Relaxed structures from a DFT study of a 4-layer stack of WSe2 in AbA BaB AbA BaB stacking; sites lettered from the bottom, anions in capitals

They can include metastable forms, forms that only their symmetry keeps from distorting, and reference structures, such as a clean host or a free molecule. Many lattices were held, and may come from another functional.

A free-standing sheet (8 Se and 4 W atoms), relaxed in r2SCAN+rVV10:
12
Lattice="2.8606 -1.6516 0 2.8606 1.6516 0 0 0 37" pbc="T T F"
Se 0 0 6.943
W 1.907 0 8.61
Se 0 0 10.278
Se 1.907 0 13.537
W 0 0 15.205
Se 1.907 0 16.872
Se 0 0 20.128
W 1.907 0 21.795
Se 0 0 23.463
Se 1.907 0 26.722
W 0 0 28.39
Se 1.907 0 30.057

A free-standing sheet (8 Se and 4 W atoms), relaxed in rev-vdW-DF2:
12
Lattice="2.857 -1.6495 0 2.857 1.6495 0 0 0 38" pbc="T T F"
Se 0 0 7.482
W 1.905 0 9.169
Se 0 0 10.858
Se 1.905 0 14.034
W 0 0 15.723
Se 1.905 0 17.411
Se 0 0 20.589
W 1.905 0 22.277
Se 0 0 23.966
Se 1.905 0 27.142
W 0 0 28.831
Se 1.905 0 30.518

A free-standing sheet (8 Se and 4 W atoms), relaxed in optB86b-vdW:
12
Lattice="2.855 -1.6483 0 2.855 1.6483 0 0 0 38" pbc="T T F"
Se 0 0 7.462
W 1.903 0 9.148
Se 0 0 10.838
Se 1.903 0 14.027
W 0 0 15.716
Se 1.903 0 17.405
Se 0 0 20.595
W 1.903 0 22.284
Se 0 0 23.973
Se 1.903 0 27.162
W 0 0 28.852
Se 1.903 0 30.538

A free-standing sheet (8 Se and 4 W atoms), relaxed in LDA:
12
Lattice="2.8167 -1.6262 0 2.8167 1.6262 0 0 0 37" pbc="T T F"
Se 0 0 7.203
W 1.878 0 8.873
Se 0 0 10.547
Se 1.878 0 13.615
W 0 0 15.289
Se 1.878 0 16.962
Se 0 0 20.038
W 1.878 0 21.711
Se 0 0 23.385
Se 1.878 0 26.453
W 0 0 28.127
Se 1.878 0 29.797
